Relaxed surfaces of NaAlSb4 (Pnma)

Miller indices refer to the conventional cell with roughly a = 10.1 Å, b = 4.2 Å, c = 17.3 Å. A slab's termination, or an adsorbate's site, needn't be the most stable one. Unless it was free, the lattice is the bulk crystal's, which may come from another functional.

A (001) slab (8 Al, 8 Na and 32 Sb atoms), relaxed in r2SCAN+rVV10:
48
Lattice="8.3662 0 0 0 10.1695 0 0 0 30.1911" pbc="T T F"
Sb 7.953 5.337 7.085
Na 0.865 8.459 7.662
Sb 5.184 1.738 7.876
Sb 1.026 1.411 8.015
Sb 2.13 5.568 8.034
Na 5.283 7.054 8.174
Al 7.393 3.115 8.463
Al 3 3.038 8.736
Sb 7.263 8.744 10.234
Sb 3.285 8.836 10.239
Sb 5.306 0.677 10.53
Sb 1.059 0.422 10.663
Sb 5.25 5.42 11.002
Sb 1.262 5.454 10.996
Sb 7.463 3.615 11.161
Sb 3.222 3.423 11.461
Al 3.245 8.242 12.856
Al 7.302 8.202 12.851
Sb 1.098 6.787 13.536
Sb 5.263 6.63 13.586
Na 5.287 3.304 14.05
Na 1.058 3.396 14.028
Sb 7.338 0.402 14.15
Sb 3.177 0.379 14.27
Sb 5.313 9.739 16.001
Sb 1.019 9.752 15.995
Na 3.143 6.709 16.167
Na 7.395 6.853 16.187
Sb 7.356 3.516 16.63
Sb 3.183 3.328 16.673
Al 1.015 1.924 17.352
Al 5.341 1.895 17.368
Sb 5.299 6.699 18.75
Sb 1.19 6.525 19.043
Sb 3.339 4.668 19.212
Sb 7.343 4.722 19.211
Sb 3.153 9.715 19.538
Sb 7.38 9.442 19.683
Sb 5.377 1.302 19.986
Sb 0.974 1.372 19.964
Al 5.08 7.084 21.475
Al 1.109 7.017 21.743
Na 7.376 3.076 22.037
Sb 4.198 4.557 22.167
Sb 3.11 8.722 22.185
Sb 7.264 8.383 22.337
Na 2.935 1.673 22.544
Sb 1.659 4.8 23.13

A (101) slab (8 Al, 8 Na and 32 Sb atoms), relaxed in r2SCAN+rVV10 with the first 22 atoms held:
48
Lattice="4.1831 0 0 0 19.9488 0 0 0 31.1027" pbc="T T F"
Al 1.046 12.886 11.711
Sb 3.137 9.412 11.985
Sb 3.137 5.037 12.416
Sb 3.137 15.899 13.031
Sb 3.137 13.07 13.367
Na 1.046 2.635 13.566
Sb 1.046 6.404 13.839
Al 1.046 19.02 13.987
Na 1.046 10.805 14.635
Sb 3.137 0.434 14.944
Sb 1.046 16.49 14.912
Sb 1.046 4.75 16.159
Sb 3.137 8.643 16.19
Na 3.137 14.328 16.467
Al 3.137 6.114 17.116
Sb 3.137 18.73 17.264
Na 3.137 2.549 17.537
Sb 1.046 12.063 17.736
Sb 1.046 9.234 18.072
Sb 1.046 0.147 18.686
Sb 1.046 15.721 19.118
Al 3.137 12.248 19.391
Sb 3.137 3.337 7.256
Na 3.137 16.639 8.24
Na 3.137 9.416 8.31
Sb 1.046 19.189 8.285
Sb 3.137 13.304 8.395
Al 3.137 0.945 8.5
Sb 1.046 6.861 8.956
Sb 1.046 3.999 9.114
Sb 1.046 14.693 9.765
Sb 1.046 10.599 10.386
Al 3.137 7.052 10.635
Sb 3.137 1.364 11.196
Sb 1.046 19.36 11.228
Sb 1.046 3.82 19.907
Sb 3.137 5.774 19.874
Al 1.046 18.081 20.468
Sb 3.137 14.534 20.717
Sb 3.137 10.44 21.338
Sb 3.137 1.185 21.989
Sb 3.137 18.272 22.146
Al 1.046 4.239 22.603
Sb 1.046 11.829 22.708
Sb 3.137 5.944 22.818
Na 1.046 15.717 22.792
Na 1.046 8.494 22.863
Sb 1.046 1.847 23.847

A (101) slab (8 Al, 8 Na and 32 Sb atoms), relaxed in r2SCAN+rVV10 with the first 22 atoms held:
48
Lattice="4.1831 0 0 0 19.9488 0 0 0 31.1027" pbc="T T F"
Al 1.046 12.886 11.711
Sb 3.137 9.412 11.985
Sb 3.137 5.037 12.416
Sb 3.137 15.899 13.031
Sb 3.137 13.07 13.367
Na 1.046 2.635 13.566
Sb 1.046 6.404 13.839
Al 1.046 19.02 13.987
Na 1.046 10.805 14.635
Sb 3.137 0.434 14.944
Sb 1.046 16.49 14.912
Sb 1.046 4.75 16.159
Sb 3.137 8.643 16.19
Na 3.137 14.328 16.467
Al 3.137 6.114 17.116
Sb 3.137 18.73 17.264
Na 3.137 2.549 17.537
Sb 1.046 12.063 17.736
Sb 1.046 9.234 18.072
Sb 1.046 0.147 18.686
Sb 1.046 15.721 19.118
Al 3.137 12.248 19.391
Sb 3.137 3.339 7.272
Sb 1.046 19.2 8.224
Na 3.137 9.335 8.309
Na 3.137 16.71 8.261
Al 3.137 0.933 8.485
Sb 3.137 13.327 8.463
Sb 1.046 6.854 8.959
Sb 1.046 3.996 9.129
Sb 1.046 14.74 9.796
Sb 1.046 10.598 10.381
Al 3.137 7.045 10.64
Sb 3.137 1.311 11.191
Sb 1.046 19.304 11.218
Sb 1.046 3.873 19.912
Sb 3.137 5.829 19.885
Al 1.046 18.088 20.463
Sb 3.137 14.535 20.722
Sb 3.137 10.393 21.306
Sb 3.137 1.188 21.973
Sb 3.137 18.279 22.143
Al 1.046 4.251 22.618
Sb 1.046 11.806 22.64
Na 1.046 8.423 22.842
Na 1.046 15.798 22.794
Sb 3.137 5.933 22.879
Sb 1.046 1.845 23.831

A (103) slab (12 Al, 12 Na and 48 Sb atoms), relaxed in r2SCAN+rVV10 with the first 46 atoms held:
72
Lattice="4.1831 0 0 0 35.0045 0 0 0 32.9726" pbc="T T F"
Sb 3.137 3.551 11.849
Sb 1.046 16.483 12.081
Na 1.046 20.754 12.253
Sb 3.137 10.401 12.396
Al 3.137 31.991 12.493
Sb 3.137 34.697 12.481
Sb 1.046 12.295 12.945
Sb 1.046 28.722 12.856
Sb 1.046 23.882 13.441
Al 3.137 25.541 13.588
Na 3.137 6.191 13.906
Na 1.046 2.223 14.081
Al 1.046 17.877 14.399
Sb 3.137 19.536 14.546
Sb 3.137 31.123 15.042
Sb 3.137 14.697 15.13
Sb 1.046 8.722 15.506
Al 1.046 11.427 15.494
Sb 1.046 33.018 15.591
Na 3.137 22.665 15.734
Sb 3.137 26.936 15.906
Sb 1.046 4.863 16.137
Sb 3.137 1.128 16.508
Sb 1.046 16.15 16.464
Sb 3.137 12.415 16.835
Sb 1.046 25.346 17.067
Na 1.046 29.617 17.239
Sb 3.137 19.264 17.382
Al 3.137 5.85 17.479
Sb 3.137 8.556 17.467
Sb 1.046 2.581 17.842
Sb 1.046 21.159 17.931
Sb 1.046 32.746 18.427
Al 3.137 34.405 18.574
Na 3.137 15.054 18.892
Na 1.046 11.087 19.067
Al 1.046 26.741 19.385
Sb 3.137 28.4 19.532
Sb 3.137 4.982 20.028
Sb 3.137 23.56 20.116
Sb 1.046 17.585 20.492
Al 1.046 20.291 20.48
Sb 1.046 6.877 20.577
Na 3.137 31.528 20.72
Sb 3.137 0.795 20.892
Sb 1.046 13.727 21.123
Sb 1.046 3.5 7.838
Sb 3.137 1.586 7.901
Na 3.137 32.693 9.398
Sb 3.137 10.893 9.517
Al 1.046 9.353 9.921
Sb 3.137 5.755 10.051
Al 1.046 2.61 10.421
Sb 1.046 34.947 10.507
Sb 3.137 17.918 10.779
Na 3.137 14.254 11.128
Sb 1.046 31.003 11.142
Sb 1.046 7.183 11.428
Sb 3.137 27.293 11.533
Sb 1.046 24.989 21.439
Sb 3.137 10.094 21.545
Na 1.046 3.024 21.845
Sb 3.137 21.279 21.831
Sb 1.046 34.364 22.194
Sb 3.137 17.335 22.465
Al 3.137 14.667 22.552
Sb 1.046 11.522 22.921
Al 3.137 7.925 23.051
Sb 1.046 6.384 23.455
Na 1.046 19.589 23.574
Sb 3.137 13.778 25.135
Sb 1.046 15.692 25.072

A (103) slab (12 Al, 12 Na and 48 Sb atoms), relaxed in r2SCAN+rVV10 with the first 46 atoms held:
72
Lattice="4.1831 0 0 0 35.0045 0 0 0 32.9726" pbc="T T F"
Sb 3.137 3.551 11.849
Sb 1.046 16.483 12.081
Na 1.046 20.754 12.253
Sb 3.137 10.401 12.396
Al 3.137 31.991 12.493
Sb 3.137 34.697 12.481
Sb 1.046 12.295 12.945
Sb 1.046 28.722 12.856
Sb 1.046 23.882 13.441
Al 3.137 25.541 13.588
Na 3.137 6.191 13.906
Na 1.046 2.223 14.081
Al 1.046 17.877 14.399
Sb 3.137 19.536 14.546
Sb 3.137 31.123 15.042
Sb 3.137 14.697 15.13
Sb 1.046 8.722 15.506
Al 1.046 11.427 15.494
Sb 1.046 33.018 15.591
Na 3.137 22.665 15.734
Sb 3.137 26.936 15.906
Sb 1.046 4.863 16.137
Sb 3.137 1.128 16.508
Sb 1.046 16.15 16.464
Sb 3.137 12.415 16.835
Sb 1.046 25.346 17.067
Na 1.046 29.617 17.239
Sb 3.137 19.264 17.382
Al 3.137 5.85 17.479
Sb 3.137 8.556 17.467
Sb 1.046 2.581 17.842
Sb 1.046 21.159 17.931
Sb 1.046 32.746 18.427
Al 3.137 34.405 18.574
Na 3.137 15.054 18.892
Na 1.046 11.087 19.067
Al 1.046 26.741 19.385
Sb 3.137 28.4 19.532
Sb 3.137 4.982 20.028
Sb 3.137 23.56 20.116
Sb 1.046 17.585 20.492
Al 1.046 20.291 20.48
Sb 1.046 6.877 20.577
Na 3.137 31.528 20.72
Sb 3.137 0.795 20.892
Sb 1.046 13.727 21.123
Sb 1.046 3.425 7.817
Sb 3.137 1.506 7.86
Na 3.137 32.714 9.39
Sb 3.137 10.896 9.519
Al 1.046 9.356 9.929
Sb 3.137 5.751 10.048
Al 1.046 2.614 10.417
Sb 1.046 34.952 10.503
Sb 3.137 17.912 10.775
Na 3.137 14.23 11.132
Sb 1.046 30.999 11.139
Sb 1.046 7.183 11.425
Sb 3.137 27.289 11.53
Sb 1.046 24.993 21.443
Sb 3.137 10.095 21.547
Na 1.046 3.047 21.841
Sb 3.137 21.283 21.833
Sb 1.046 34.37 22.198
Sb 3.137 17.33 22.47
Al 3.137 14.664 22.556
Sb 1.046 11.526 22.925
Al 3.137 7.921 23.044
Sb 1.046 6.381 23.453
Na 1.046 19.568 23.583
Sb 1.046 15.771 25.113
Sb 3.137 13.853 25.156

A (102) slab (8 Al, 8 Na and 32 Sb atoms), relaxed in r2SCAN+rVV10 with the first 16 atoms held:
48
Lattice="4.1831 0 0 0 26.6123 0 0 0 28.7662" pbc="T T F"
Sb 3.137 1.382 12.046
Sb 3.137 5.291 12.148
Sb 1.046 9.03 12.483
Na 3.137 15.566 12.987
Sb 3.137 24.005 13.892
Sb 3.137 11.917 13.968
Sb 3.137 19.73 13.956
Na 1.046 3.569 14.091
Na 3.137 7.499 14.663
Sb 1.046 17.95 14.798
Sb 1.046 25.763 14.786
Sb 1.046 13.675 14.862
Na 1.046 22.114 15.767
Sb 3.137 2.038 16.27
Sb 1.046 5.777 16.606
Sb 1.046 9.685 16.708
Sb 3.137 4.101 7.865
Sb 1.046 5.989 8.185
Na 3.137 0.045 8.66
Sb 3.137 20.924 9.596
Na 1.046 14.803 9.68
Sb 1.046 24.65 10.027
Sb 1.046 2.022 10.159
Al 1.046 4.663 10.563
Sb 3.137 7.837 10.863
Sb 3.137 12.83 11.032
Sb 1.046 17.289 11.246
Sb 1.046 22.053 11.187
Al 1.046 11.301 11.254
Al 3.137 18.86 11.297
Al 3.137 25.313 11.568
Al 1.046 12.329 17.2
Al 1.046 18.89 17.397
Sb 3.137 15.66 17.495
Sb 3.137 20.481 17.497
Sb 1.046 24.999 17.525
Sb 1.046 3.217 17.857
Al 3.137 26.563 17.991
Al 3.137 6.411 18.154
Sb 3.137 9.045 18.598
Sb 3.137 13.072 18.685
Sb 1.046 16.797 19.08
Na 3.137 23.238 19.225
Na 1.046 10.973 20.118
Sb 3.137 5.203 20.581
Sb 3.137 0.315 20.708
Sb 1.046 7.099 20.91
Sb 1.046 25.141 21.279

A (102) slab (8 Al, 8 Na and 32 Sb atoms), relaxed in r2SCAN+rVV10 with the first 16 atoms held:
48
Lattice="4.1831 0 0 0 26.6123 0 0 0 28.7662" pbc="T T F"
Sb 3.137 1.382 12.046
Sb 3.137 5.291 12.148
Sb 1.046 9.03 12.483
Na 3.137 15.566 12.987
Sb 3.137 24.005 13.892
Sb 3.137 11.917 13.968
Sb 3.137 19.73 13.956
Na 1.046 3.569 14.091
Na 3.137 7.499 14.663
Sb 1.046 17.95 14.798
Sb 1.046 25.763 14.786
Sb 1.046 13.675 14.862
Na 1.046 22.114 15.767
Sb 3.137 2.038 16.27
Sb 1.046 5.777 16.606
Sb 1.046 9.685 16.708
Sb 3.137 4.023 7.811
Sb 1.046 5.91 8.148
Na 3.137 0.073 8.65
Sb 3.137 20.927 9.574
Na 1.046 14.809 9.724
Sb 1.046 24.656 10.018
Sb 1.046 2.027 10.156
Al 1.046 4.662 10.56
Sb 3.137 7.837 10.862
Sb 3.137 12.82 11.007
Al 1.046 11.297 11.239
Sb 1.046 22.057 11.168
Sb 1.046 17.309 11.299
Al 3.137 18.884 11.293
Al 3.137 25.317 11.565
Al 1.046 12.321 17.205
Al 1.046 18.858 17.423
Sb 3.137 20.444 17.447
Sb 3.137 15.643 17.515
Sb 1.046 25 17.539
Sb 1.046 3.214 17.857
Al 3.137 26.574 18.005
Al 3.137 6.41 18.154
Sb 3.137 9.035 18.602
Sb 3.137 13.055 18.699
Sb 1.046 16.773 19.105
Na 3.137 23.215 19.168
Na 1.046 10.912 20.147
Sb 3.137 0.409 20.711
Sb 3.137 5.38 20.657
Sb 1.046 7.276 20.991
Sb 1.046 25.189 21.173
